Relaxed structures from a DFT study of F on C's site at the Si core of the basal 90° Shockley partial in SiC (P63mc)

They can include metastable forms and reference structures, such as a clean host or a free molecule. Learned potentials proposed many of the starting structures, and made any amorphous part.

The defect in the dipole's cell (C447FSi448, charge +1), relaxed in r2SCAN:
896
Lattice="19.5527 -20.1928 -1.5565 17.7566 20.1928 1.5522 0 0 12.3107" pbc="T T T"
C 8.89 -5.505 -0.064
C 17.579 -17.966 -0.01
Si 19.372 -17.341 -0.006
C 19.454 -15.448 -0.008
Si 15.939 -14.796 -0.009
Si 21.244 -14.822 -0.01
C 15.969 -12.907 -0.011
C 21.284 -12.919 -0.012
Si 14.205 -12.278 -0.012
Si 19.513 -12.287 -0.011
Si 24.853 -12.309 -0.017
C 14.204 -10.405 -0.014
C 19.522 -10.394 -0.011
C 24.866 -10.396 -0.011
Si 12.429 -9.792 -0.016
Si 17.743 -9.766 -0.012
Si 23.085 -9.755 -0.01
Si 28.434 -9.764 -0.01
C 12.412 -7.919 -0.021
C 17.722 -7.873 -0.012
C 23.078 -7.842 -0.008
C 28.446 -7.833 0
Si 8.884 -7.354 -0.037
Si 14.171 -7.284 -0.014
Si 19.49 -7.241 -0.01
Si 24.86 -7.2 -0.005
Si 30.243 -7.22 -0.004
C 14.13 -5.407 -0.011
C 19.437 -5.349 -0.01
C 24.834 -5.285 -0.001
C 30.276 -5.307 0
Si 10.645 -4.888 -0.021
Si 5.411 -4.812 -0.021
Si 15.873 -4.749 -0.009
Si 21.201 -4.706 -0.01
Si 32.095 -4.699 0.002
Si 26.625 -4.631 0.048
C 10.653 -3.057 -0.011
C 5.492 -2.926 -0.019
C 15.772 -2.858 -0.003
C 21.083 -2.809 -0.015
C 32.185 -2.791 0.004
Si 13.986 -2.255 0
Si 3.793 -2.238 0.012
Si 19.259 -2.198 -0.01
Si 24.663 -2.123 -0.004
Si 30.41 -2.129 0.007
C 13.78 -0.367 0.024
C 19.045 -0.312 -0.008
C 36.012 -0.304 0.001
C 26.586 -2.685 0.128
C 4.056 -0.345 0.074
Si 5.933 0.244 0.124
Si 11.986 0.228 0.069
Si 27.258 0.38 0.436
Si 9.403 0.204 1.2
C 8.073 -3.028 1.362
Si 25.111 0.508 1.385
C 8.965 2.095 1.413
C 20.233 -17.979 1.536
C 22.12 -15.464 1.531
C 16.807 -15.432 1.529
Si 18.586 -14.807 1.529
Si 23.92 -14.85 1.523
C 13.325 -12.885 1.528
C 18.623 -12.911 1.528
C 23.954 -12.937 1.523
Si 16.857 -12.281 1.527
Si 22.179 -12.294 1.527
C 11.548 -10.414 1.523
C 16.86 -10.398 1.526
C 22.192 -10.392 1.528
C 27.54 -10.408 1.528
Si 9.773 -9.809 1.52
Si 15.084 -9.778 1.525
Si 20.409 -9.761 1.528
Si 25.761 -9.755 1.529
C 9.765 -7.945 1.509
C 15.063 -7.895 1.524
C 20.393 -7.859 1.529
C 25.764 -7.83 1.534
Si 11.53 -7.326 1.523
Si 16.824 -7.257 1.527
Si 22.169 -7.224 1.53
Si 27.553 -7.194 1.544
C 6.258 -5.456 1.515
C 11.509 -5.466 1.527
C 16.773 -5.372 1.529
C 22.123 -5.326 1.53
Si 8.031 -4.877 1.456
Si 13.241 -4.788 1.527
Si 18.526 -4.727 1.529
Si 23.897 -4.674 1.533
Si 29.395 -4.669 1.549
C 2.892 -2.871 1.543
C 13.166 -2.898 1.538
C 18.41 -2.833 1.529
C 23.789 -2.77 1.524
Si 6.374 -2.358 1.526
Si 11.395 -2.311 1.524
Si 16.605 -2.217 1.537
Si 21.941 -2.178 1.524
Si 33.132 -2.178 1.543
C 21.702 -0.293 1.512
C 33.361 -0.283 1.511
Si 19.887 0.331 1.528
Si 35.166 0.336 1.531
C 14.377 2.178 1.547
C 19.719 2.222 1.532
C 24.923 2.358 1.523
Si 5.182 2.797 1.546
Si 10.749 2.757 1.514
Si 16.146 2.823 1.541
Si 21.458 2.87 1.532
Si 31.859 2.891 1.55
C 5.248 4.699 1.537
C 10.685 4.66 1.53
C 16.063 4.713 1.538
C 21.391 4.752 1.536
C 31.919 4.775 1.545
Si 7.056 5.308 1.51
Si 12.466 5.315 1.538
Si 17.831 5.358 1.537
Si 23.139 5.411 1.545
Si 28.426 5.446 1.544
C 7.077 7.231 1.529
C 12.442 7.226 1.541
C 17.795 7.252 1.539
C 23.115 7.285 1.542
C 28.424 7.311 1.539
Si 10.654 7.852 1.54
Si 16.01 7.87 1.541
Si 21.338 7.891 1.539
Si 26.652 7.913 1.542
C 10.659 9.771 1.546
C 16.007 9.764 1.545
C 21.329 9.766 1.54
C 26.644 9.772 1.534
Si 14.23 10.4 1.547
Si 19.558 10.398 1.542
Si 24.868 10.383 1.537
C 24.867 12.249 1.533
C 19.573 12.287 1.546
Si 21.349 12.899 1.542
C 21.392 14.781 1.544
C 27.563 -5.271 1.563
C 29.469 -2.771 1.556
C 11.152 -0.422 1.59
C 1.347 -0.316 1.555
C 16.385 -0.332 1.553
Si 3.154 0.303 1.57
Si 14.563 0.284 1.579
Si 29.94 0.385 1.568
C 3.353 2.195 1.553
C 30.082 2.279 1.564
Si 26.677 2.943 1.582
C 26.671 4.811 1.555
C 14.254 12.307 1.553
Si 16.044 12.928 1.551
C 16.1 14.823 1.555
Si 17.897 15.449 1.553
C 18.01 17.346 1.56
Si 16.263 17.993 1.56
Si 27.679 -2.11 1.67
C 6.745 -0.522 1.759
C 28.195 -0.268 1.864
C 8.277 -0.527 2.472
Si 8.809 -2.358 2.905
Si 8.883 -7.34 3.043
C 8.879 -5.481 3.018
Si 10.618 -4.832 3.047
Si 24.686 -2.124 3.047
C 30.838 -0.25 3.047
C 24.407 -0.241 2.979
Si 22.55 0.361 3.035
Si 7.94 2.719 2.972
C 7.953 4.643 3.027
C 17.579 -17.964 3.07
Si 19.37 -17.34 3.073
C 19.453 -15.447 3.069
Si 15.952 -14.78 3.069
Si 21.242 -14.821 3.068
C 15.977 -12.897 3.068
C 21.283 -12.918 3.066
Si 14.209 -12.277 3.067
Si 19.512 -12.287 3.067
Si 24.855 -12.311 3.061
C 14.207 -10.406 3.065
C 19.521 -10.394 3.067
C 24.868 -10.397 3.067
Si 12.432 -9.796 3.061
Si 17.742 -9.766 3.066
Si 23.085 -9.756 3.068
Si 28.434 -9.762 3.07
C 12.418 -7.928 3.057
C 17.721 -7.874 3.067
C 23.078 -7.843 3.069
C 28.445 -7.831 3.084
Si 14.173 -7.285 3.061
Si 19.49 -7.242 3.068
Si 24.859 -7.2 3.072
Si 30.239 -7.211 3.086
C 14.133 -5.408 3.062
C 19.437 -5.351 3.068
C 24.833 -5.287 3.073
C 30.269 -5.293 3.1
Si 5.411 -4.817 3.065
Si 15.873 -4.748 3.068
Si 21.2 -4.708 3.068
Si 32.096 -4.701 3.086
Si 26.624 -4.629 3.094
C 5.498 -2.94 3.073
C 10.575 -2.938 3.054
C 15.768 -2.854 3.073
C 21.084 -2.814 3.062
C 32.192 -2.805 3.093
C 26.573 -2.7 3.112
Si 3.788 -2.247 3.082
Si 13.976 -2.249 3.082
Si 19.261 -2.2 3.066
Si 30.426 -2.114 3.093
C 13.694 -0.367 3.136
C 3.973 -0.349 3.113
C 19.044 -0.315 3.059
C 36.006 -0.302 3.081
Si 5.766 0.241 3.147
Si 0.508 0.322 3.097
Si 17.239 0.312 3.077
Si 32.578 0.361 3.069
C 6.067 2.132 3.068
C 11.658 2.12 3.084
C 17.065 2.205 3.075
C 22.353 2.246 3.065
C 32.714 2.254 3.082
C 27.533 2.365 3.149
Si 2.489 2.832 3.095
Si 13.447 2.782 3.087
Si 18.816 2.846 3.07
Si 24.073 2.921 3.081
Si 34.49 2.872 3.081
Si 29.281 2.997 3.098
C 13.373 4.681 3.078
C 18.736 4.732 3.073
C 24.03 4.792 3.084
C 29.3 4.846 3.082
Si 9.757 5.279 3.065
Si 15.152 5.336 3.079
Si 20.493 5.377 3.074
Si 25.784 5.433 3.09
Si 31.071 5.435 3.083
C 9.757 7.208 3.077
C 15.12 7.239 3.08
C 20.46 7.264 3.076
C 25.77 7.3 3.08
Si 7.978 7.862 3.072
Si 13.332 7.859 3.082
Si 18.68 7.88 3.078
Si 23.994 7.904 3.078
Si 29.31 7.916 3.079
C 13.333 9.765 3.086
C 18.672 9.766 3.081
C 23.985 9.769 3.076
Si 11.555 10.414 3.088
Si 16.899 10.399 3.083
Si 22.212 10.392 3.078
C 11.574 12.337 3.096
C 16.921 12.297 3.088
C 22.219 12.27 3.079
Si 13.372 12.946 3.093
Si 18.702 12.918 3.086
Si 23.992 12.869 3.072
C 13.42 14.847 3.098
C 18.757 14.808 3.09
Si 20.542 15.428 3.086
Si 15.23 15.464 3.095
C 15.338 17.364 3.099
Si 18.916 17.979 3.099
Si 11.816 0.219 3.185
Si 27.89 0.565 3.508
Si 8.338 0.214 4.293
C 8.058 -3.007 4.495
Si 29.99 0.542 4.503
C 8.794 2.082 4.503
C 20.231 -17.977 4.611
Si 22.038 -17.358 4.613
C 22.119 -15.462 4.606
C 16.806 -15.434 4.608
Si 18.586 -14.808 4.609
Si 23.919 -14.848 4.599
C 13.322 -12.89 4.606
C 18.623 -12.912 4.607
C 23.953 -12.936 4.6
Si 16.858 -12.28 4.607
Si 22.179 -12.294 4.605
C 11.549 -10.411 4.601
C 16.86 -10.397 4.607
C 22.192 -10.392 4.607
C 27.539 -10.407 4.605
Si 9.772 -9.809 4.595
Si 15.085 -9.775 4.604
Si 20.41 -9.76 4.606
Si 25.761 -9.753 4.607
C 9.766 -7.947 4.581
C 15.063 -7.891 4.603
C 20.394 -7.858 4.607
C 25.762 -7.826 4.613
Si 11.528 -7.324 4.587
Si 16.824 -7.256 4.605
Si 22.171 -7.222 4.608
Si 27.547 -7.18 4.623
C 6.259 -5.462 4.597
C 11.508 -5.46 4.58
C 16.772 -5.371 4.607
C 22.127 -5.323 4.608
C 27.538 -5.244 4.642
Si 8.022 -4.868 4.555
Si 13.248 -4.799 4.601
Si 18.526 -4.727 4.607
Si 23.904 -4.668 4.61
Si 29.344 -4.608 4.624
C 2.895 -2.865 4.623
C 13.181 -2.919 4.61
C 18.411 -2.834 4.605
C 23.81 -2.763 4.6
C 29.342 -2.628 4.626
Si 11.414 -2.365 4.624
Si 6.378 -2.299 4.609
Si 16.608 -2.217 4.611
Si 21.947 -2.172 4.596
Si 33.14 -2.177 4.62
C 1.361 -0.316 4.646
C 16.398 -0.332 4.614
C 21.683 -0.292 4.561
C 33.377 -0.285 4.619
Si 14.588 0.287 4.635
Si 19.88 0.33 4.589
Si 35.171 0.337 4.625
Si 25.105 0.389 4.582
C 3.367 2.19 4.637
C 14.392 2.18 4.619
C 19.714 2.222 4.605
C 24.953 2.286 4.617
C 30.148 2.393 4.628
Si 10.679 2.684 4.598
Si 5.202 2.783 4.629
Si 16.153 2.826 4.614
Si 21.454 2.869 4.601
Si 31.899 2.939 4.623
C 10.652 4.62 4.61
C 5.255 4.689 4.617
C 16.067 4.715 4.615
C 21.389 4.753 4.609
C 26.659 4.835 4.639
C 31.942 4.809 4.621
Si 7.063 5.295 4.589
Si 12.449 5.295 4.615
Si 17.833 5.359 4.613
Si 23.136 5.418 4.611
Si 28.424 5.448 4.627
C 7.08 7.224 4.607
C 12.434 7.215 4.618
C 17.797 7.253 4.616
C 23.113 7.29 4.614
C 28.425 7.314 4.621
Si 10.651 7.853 4.617
Si 16.011 7.871 4.618
Si 21.337 7.893 4.615
Si 26.65 7.913 4.618
C 10.658 9.771 4.624
C 16.007 9.765 4.622
C 21.327 9.768 4.617
C 26.643 9.772 4.611
Si 14.231 10.402 4.624
Si 19.557 10.398 4.62
Si 24.869 10.386 4.613
C 14.255 12.309 4.63
C 19.573 12.287 4.623
C 24.868 12.255 4.61
Si 16.044 12.929 4.628
Si 21.348 12.899 4.62
C 16.101 14.823 4.632
C 21.391 14.779 4.622
Si 17.897 15.451 4.63
C 18.01 17.349 4.637
Si 16.262 17.994 4.638
Si 27.382 -2.067 4.699
C 6.594 -0.402 4.689
Si 3.181 0.299 4.67
Si 26.663 2.979 4.661
C 11.022 -0.535 4.834
C 26.87 -0.237 4.814
C 9.481 -0.555 5.512
Si 8.974 -2.387 5.97
C 17.579 -17.966 6.148
C 19.455 -15.448 6.148
Si 15.942 -14.794 6.145
Si 21.244 -14.822 6.147
C 15.97 -12.905 6.144
C 21.284 -12.919 6.145
Si 14.207 -12.274 6.143
Si 19.513 -12.287 6.145
Si 24.853 -12.308 6.138
C 14.204 -10.402 6.142
C 19.521 -10.394 6.145
C 24.866 -10.394 6.145
Si 12.429 -9.791 6.14
Si 17.743 -9.765 6.145
Si 23.085 -9.753 6.145
Si 28.434 -9.76 6.146
C 12.412 -7.918 6.135
C 17.722 -7.872 6.144
C 23.078 -7.84 6.148
Si 8.883 -7.353 6.118
Si 14.171 -7.283 6.142
Si 19.49 -7.24 6.146
Si 30.238 -7.208 6.148
C 8.89 -5.505 6.091
C 14.13 -5.407 6.144
C 19.438 -5.349 6.146
C 30.266 -5.287 6.148
Si 10.645 -4.888 6.134
Si 5.411 -4.812 6.134
Si 15.874 -4.749 6.146
Si 21.202 -4.706 6.144
C 10.653 -3.057 6.144
C 5.492 -2.926 6.137
C 21.085 -2.81 6.137
Si 19.259 -2.197 6.142
Si 30.39 -2.112 6.142
C 19.036 -0.312 6.135
C 24.213 -0.254 6.084
C 30.675 -0.222 6.091
Si 22.466 0.357 6.109
Si 32.519 0.37 6.134
C 11.685 2.121 6.14
C 22.334 2.251 6.138
Si 7.951 2.723 6.091
Si 13.46 2.794 6.15
Si 18.812 2.845 6.146
Si 24.051 2.943 6.133
C 7.956 4.646 6.127
C 24.021 4.809 6.145
Si 9.757 5.282 6.145
Si 20.492 5.378 6.148
Si 7.978 7.863 6.15
Si 19.372 -17.341 6.151
C 28.444 -7.826 6.158
Si 24.86 -7.195 6.151
C 24.833 -5.279 6.158
Si 32.09 -4.694 6.153
Si 26.621 -4.615 6.203
C 15.773 -2.857 6.151
C 32.172 -2.788 6.15
Si 13.986 -2.254 6.155
Si 3.793 -2.237 6.168
Si 24.64 -2.109 6.169
C 13.781 -0.367 6.178
C 4.056 -0.345 6.229
C 36.013 -0.304 6.161
Si 11.987 0.228 6.224
Si 0.502 0.323 6.174
Si 17.226 0.312 6.155
C 6.098 2.141 6.185
C 17.059 2.204 6.154
C 32.706 2.256 6.159
C 27.505 2.359 6.214
Si 34.488 2.869 6.162
Si 29.267 2.951 6.172
C 13.379 4.688 6.154
C 18.735 4.731 6.151
C 29.29 4.82 6.167
Si 15.155 5.339 6.153
Si 31.064 5.426 6.159
Si 25.774 5.453 6.166
C 9.758 7.211 6.154
C 15.122 7.24 6.156
C 20.46 7.265 6.153
C 25.766 7.315 6.159
Si 13.332 7.858 6.156
Si 18.679 7.881 6.155
Si 23.99 7.91 6.153
Si 29.31 7.921 6.156
C 13.334 9.764 6.161
C 18.672 9.766 6.159
C 23.982 9.773 6.152
Si 11.556 10.412 6.164
Si 16.898 10.399 6.161
Si 22.21 10.393 6.155
C 11.577 12.331 6.172
C 16.921 12.297 6.166
C 22.218 12.271 6.157
Si 13.373 12.945 6.171
Si 18.702 12.919 6.163
Si 23.992 12.867 6.151
C 13.424 14.845 6.177
C 18.757 14.809 6.167
Si 20.543 15.431 6.165
Si 15.232 15.463 6.173
C 15.343 17.362 6.177
Si 18.918 17.98 6.179
C 26.566 -2.678 6.277
Si 5.933 0.244 6.279
Si 27.145 0.548 6.511
Si 9.404 0.204 7.356
C 8.073 -3.028 7.517
Si 25.03 0.549 7.541
Si 8.031 -4.877 7.611
C 8.965 2.095 7.568
C 20.232 -17.98 7.693
C 22.119 -15.464 7.687
C 16.804 -15.435 7.685
Si 18.584 -14.808 7.685
Si 23.92 -14.85 7.679
C 13.326 -12.883 7.683
C 18.622 -12.912 7.684
C 23.953 -12.937 7.679
Si 16.856 -12.282 7.683
Si 22.179 -12.293 7.683
C 11.548 -10.413 7.68
C 16.86 -10.399 7.682
C 22.192 -10.39 7.685
C 27.54 -10.406 7.683
Si 9.772 -9.808 7.676
Si 15.084 -9.777 7.682
Si 20.41 -9.76 7.684
Si 25.762 -9.752 7.684
C 9.765 -7.944 7.664
C 15.063 -7.894 7.68
C 20.394 -7.858 7.685
C 25.765 -7.824 7.69
Si 11.53 -7.326 7.679
Si 16.824 -7.257 7.683
Si 22.17 -7.222 7.686
Si 27.551 -7.182 7.703
C 6.258 -5.456 7.671
C 11.509 -5.465 7.683
C 16.773 -5.371 7.685
C 22.124 -5.323 7.687
C 27.56 -5.248 7.725
Si 13.242 -4.788 7.683
Si 18.526 -4.725 7.684
Si 23.898 -4.668 7.693
Si 29.392 -4.657 7.703
C 2.892 -2.871 7.699
C 13.167 -2.897 7.694
C 18.411 -2.831 7.684
C 23.783 -2.769 7.698
C 29.462 -2.755 7.711
Si 6.374 -2.358 7.682
Si 11.395 -2.311 7.679
Si 16.605 -2.216 7.692
Si 21.929 -2.172 7.681
Si 33.128 -2.177 7.692
C 11.153 -0.422 7.745
C 1.347 -0.316 7.712
C 16.385 -0.33 7.707
C 21.644 -0.293 7.65
C 33.355 -0.283 7.676
Si 3.154 0.303 7.726
Si 14.563 0.285 7.734
Si 19.858 0.332 7.674
Si 35.164 0.336 7.692
Si 29.96 0.398 7.666
C 3.353 2.195 7.709
C 14.376 2.178 7.702
C 19.708 2.224 7.684
C 30.089 2.291 7.709
C 24.897 2.402 7.691
Si 5.182 2.798 7.701
Si 10.749 2.757 7.67
Si 16.145 2.823 7.695
Si 21.445 2.877 7.674
Si 31.867 2.897 7.699
Si 26.647 3.018 7.725
C 5.248 4.699 7.693
C 10.685 4.66 7.686
C 16.063 4.713 7.693
C 21.387 4.757 7.687
C 31.922 4.78 7.699
C 26.657 4.861 7.715
Si 7.056 5.309 7.665
Si 12.466 5.316 7.693
Si 17.832 5.358 7.691
Si 23.134 5.421 7.687
Si 28.423 5.465 7.697
C 7.077 7.232 7.685
C 12.442 7.226 7.696
C 17.796 7.252 7.694
C 23.114 7.292 7.692
C 28.424 7.324 7.695
Si 10.653 7.853 7.695
Si 16.011 7.87 7.696
Si 21.336 7.894 7.693
Si 26.649 7.918 7.698
C 10.658 9.772 7.701
C 16.007 9.764 7.7
C 21.327 9.768 7.695
C 26.643 9.776 7.69
Si 14.23 10.4 7.702
Si 19.557 10.399 7.697
Si 24.866 10.385 7.691
C 14.255 12.307 7.708
C 19.573 12.288 7.701
C 24.866 12.251 7.688
Si 16.044 12.928 7.706
Si 21.349 12.9 7.697
C 16.101 14.823 7.71
C 21.392 14.781 7.699
Si 17.897 15.449 7.708
C 18.01 17.346 7.715
Si 16.264 17.993 7.714
Si 27.673 -2.083 7.783
C 28.176 -0.224 7.826
C 6.745 -0.522 7.914
C 8.277 -0.527 8.627
Si 8.809 -2.358 9.06
C 24.274 -0.22 9.114
Si 7.94 2.719 9.127
C 17.572 -17.966 9.226
Si 19.367 -17.341 9.228
C 19.451 -15.448 9.225
Si 15.946 -14.787 9.224
Si 21.241 -14.821 9.223
C 15.974 -12.902 9.223
C 21.282 -12.919 9.222
Si 14.207 -12.279 9.224
Si 19.511 -12.287 9.223
Si 24.855 -12.31 9.216
C 14.206 -10.407 9.222
C 19.521 -10.394 9.223
C 24.868 -10.395 9.222
Si 12.432 -9.796 9.218
Si 17.742 -9.767 9.222
Si 23.087 -9.752 9.223
Si 28.434 -9.762 9.224
C 12.418 -7.929 9.213
C 17.721 -7.874 9.222
C 23.083 -7.836 9.225
C 28.446 -7.83 9.237
Si 8.883 -7.34 9.199
Si 14.173 -7.285 9.217
Si 19.49 -7.241 9.223
Si 24.867 -7.191 9.228
Si 30.242 -7.217 9.236
C 8.879 -5.481 9.174
C 14.133 -5.408 9.217
C 19.436 -5.35 9.224
C 24.846 -5.266 9.232
C 30.275 -5.302 9.246
Si 5.411 -4.818 9.22
Si 10.618 -4.832 9.203
Si 15.873 -4.747 9.223
Si 21.199 -4.706 9.224
Si 32.099 -4.705 9.238
C 5.498 -2.94 9.229
C 10.575 -2.938 9.209
C 15.769 -2.853 9.229
C 21.077 -2.811 9.221
C 32.196 -2.807 9.243
Si 3.788 -2.247 9.238
Si 13.977 -2.248 9.237
Si 19.255 -2.197 9.224
Si 24.668 -2.098 9.218
Si 30.434 -2.13 9.241
C 19.033 -0.312 9.219
C 30.784 -0.253 9.201
C 36.002 -0.303 9.24
Si 17.233 0.313 9.235
Si 22.459 0.368 9.162
Si 32.552 0.359 9.226
C 6.068 2.132 9.224
C 11.659 2.12 9.24
C 17.061 2.206 9.232
C 22.326 2.258 9.216
C 32.705 2.251 9.236
Si 13.448 2.783 9.242
Si 18.812 2.848 9.225
Si 34.485 2.869 9.237
Si 24.029 2.976 9.212
Si 29.292 3.02 9.24
C 7.953 4.643 9.182
C 13.374 4.681 9.234
C 18.735 4.733 9.229
C 24.015 4.826 9.238
C 29.301 4.858 9.234
Si 9.757 5.279 9.22
Si 15.153 5.336 9.234
Si 20.491 5.38 9.228
Si 31.074 5.44 9.236
C 9.757 7.209 9.232
C 15.121 7.239 9.235
C 20.461 7.266 9.232
C 25.768 7.31 9.243
Si 7.977 7.863 9.227
Si 13.332 7.859 9.237
Si 18.679 7.881 9.233
Si 23.991 7.908 9.235
Si 29.31 7.918 9.236
C 13.333 9.766 9.241
C 18.672 9.766 9.236
C 23.983 9.771 9.231
Si 11.555 10.415 9.24
Si 16.898 10.399 9.239
Si 22.21 10.393 9.233
C 11.573 12.339 9.246
C 16.921 12.297 9.243
C 22.218 12.271 9.235
Si 13.372 12.947 9.245
Si 18.702 12.919 9.241
Si 23.991 12.869 9.228
C 13.419 14.848 9.248
C 18.757 14.808 9.245
Si 20.542 15.428 9.242
Si 15.23 15.465 9.248
Si 26.639 -4.592 9.264
C 26.618 -2.593 9.315
C 13.695 -0.366 9.292
C 3.974 -0.349 9.268
Si 5.767 0.241 9.303
Si 11.816 0.219 9.34
Si 0.507 0.322 9.254
C 27.529 2.413 9.262
Si 2.488 2.832 9.251
Si 25.776 5.448 9.253
C 15.335 17.365 9.251
Si 18.916 17.98 9.254
Si 27.933 0.646 9.425
F 26.474 0.127 10.163
Si 8.339 0.214 10.448
C 9.766 -7.947 10.737
Si 11.529 -7.324 10.743
C 11.508 -5.46 10.736
Si 8.022 -4.868 10.71
C 8.058 -3.007 10.65
C 21.669 -0.287 10.726
Si 24.831 0.548 10.658
Si 29.918 0.509 10.668
C 8.794 2.082 10.658
Si 7.063 5.295 10.744
C 20.23 -17.978 10.766
Si 22.038 -17.358 10.768
C 22.118 -15.463 10.761
C 16.802 -15.437 10.763
Si 18.583 -14.81 10.764
Si 23.919 -14.848 10.754
C 13.319 -12.898 10.761
C 18.622 -12.913 10.762
C 23.953 -12.936 10.754
Si 16.856 -12.282 10.762
Si 22.179 -12.293 10.759
C 11.549 -10.415 10.756
C 16.86 -10.399 10.761
C 22.192 -10.391 10.761
C 27.54 -10.409 10.759
Si 9.774 -9.81 10.751
Si 15.084 -9.776 10.759
Si 20.41 -9.76 10.761
Si 25.762 -9.753 10.761
C 15.063 -7.892 10.758
C 20.395 -7.857 10.762
C 25.765 -7.826 10.767
Si 16.824 -7.256 10.76
Si 22.172 -7.221 10.763
Si 27.549 -7.183 10.777
C 6.259 -5.463 10.752
C 16.772 -5.371 10.762
C 22.128 -5.321 10.763
C 27.55 -5.241 10.799
Si 13.248 -4.799 10.757
Si 18.525 -4.726 10.763
Si 23.904 -4.668 10.765
Si 29.372 -4.647 10.783
C 2.894 -2.865 10.779
C 13.181 -2.919 10.765
C 18.409 -2.832 10.763
C 23.806 -2.762 10.758
C 29.42 -2.698 10.795
Si 11.414 -2.365 10.779
Si 6.378 -2.299 10.764
Si 16.606 -2.217 10.768
Si 21.938 -2.172 10.755
Si 33.138 -2.179 10.777
C 6.594 -0.402 10.844
C 1.361 -0.317 10.801
C 16.399 -0.331 10.775
C 33.355 -0.286 10.774
Si 3.182 0.298 10.825
Si 14.588 0.287 10.792
Si 19.866 0.332 10.753
Si 35.16 0.336 10.78
C 3.368 2.189 10.792
C 14.392 2.18 10.775
C 19.708 2.224 10.764
C 24.912 2.355 10.755
C 30.123 2.362 10.773
Si 10.68 2.684 10.753
Si 5.202 2.783 10.785
Si 16.153 2.826 10.772
Si 21.443 2.876 10.76
Si 31.885 2.923 10.775
Si 26.671 2.958 10.819
C 10.652 4.62 10.765
C 5.255 4.689 10.772
C 16.068 4.715 10.771
C 21.386 4.757 10.768
C 26.659 4.816 10.798
C 31.932 4.796 10.775
Si 12.449 5.295 10.77
Si 17.834 5.359 10.77
Si 23.129 5.428 10.775
Si 28.424 5.443 10.786
C 7.08 7.224 10.762
C 12.434 7.215 10.773
C 17.797 7.253 10.772
C 23.111 7.295 10.775
C 28.423 7.309 10.777
Si 10.652 7.853 10.772
Si 16.012 7.871 10.774
Si 21.335 7.895 10.772
Si 26.65 7.914 10.779
C 10.658 9.772 10.778
C 16.007 9.765 10.777
C 21.327 9.769 10.773
C 26.643 9.772 10.768
Si 14.231 10.402 10.779
Si 19.556 10.399 10.775
Si 24.868 10.385 10.769
C 14.254 12.31 10.784
C 19.572 12.287 10.779
C 24.868 12.254 10.766
Si 16.044 12.929 10.783
Si 21.348 12.899 10.776
C 16.1 14.824 10.786
C 21.391 14.779 10.778
Si 17.897 15.451 10.785
C 18.008 17.349 10.792
Si 16.26 17.994 10.792
Si 27.575 -2.107 10.961
C 11.022 -0.535 10.989
C 9.481 -0.555 11.667
Si 8.974 -2.387 12.125
C 24.275 -0.246 12.203
Si 7.951 2.723 12.246
C 30.626 -0.232 12.259
Si 0.502 0.323 12.327
Si 17.229 0.312 12.317
Si 22.473 0.36 12.267
Si 32.496 0.368 12.293
C 6.098 2.141 12.34
C 11.685 2.121 12.296
C 17.061 2.204 12.313
C 22.339 2.252 12.294
C 27.52 2.254 12.344
C 32.692 2.251 12.315
Si 13.46 2.794 12.306
Si 18.814 2.845 12.308
Si 29.265 2.921 12.33
Si 34.48 2.866 12.317
Si 24.047 2.96 12.312
C 7.956 4.646 12.282
C 13.379 4.688 12.309
C 18.735 4.731 12.309
C 24.021 4.813 12.31
C 29.287 4.798 12.321
Si 9.757 5.282 12.3
Si 15.155 5.339 12.309
Si 20.492 5.378 12.309
Si 25.782 5.436 12.331
Si 31.06 5.416 12.316
C 9.758 7.211 12.309
C 15.122 7.24 12.312
C 20.46 7.264 12.311
C 25.769 7.302 12.318
Si 7.978 7.862 12.304
Si 13.333 7.858 12.311
Si 18.679 7.88 12.312
Si 23.993 7.904 12.314
Si 29.309 7.916 12.314
C 13.335 9.763 12.316
C 18.672 9.766 12.314
C 23.984 9.769 12.309
Si 11.557 10.41 12.318
Si 16.898 10.399 12.317
Si 22.211 10.391 12.311
C 11.579 12.327 12.326
C 16.92 12.298 12.321
C 22.219 12.27 12.313
Si 13.374 12.943 12.326
Si 18.702 12.919 12.319
Si 23.992 12.866 12.307
C 13.425 14.845 12.332
C 18.757 14.809 12.322
Si 20.543 15.43 12.32
Si 15.233 15.464 12.328
C 15.342 17.363 12.332
Si 18.918 17.98 12.334
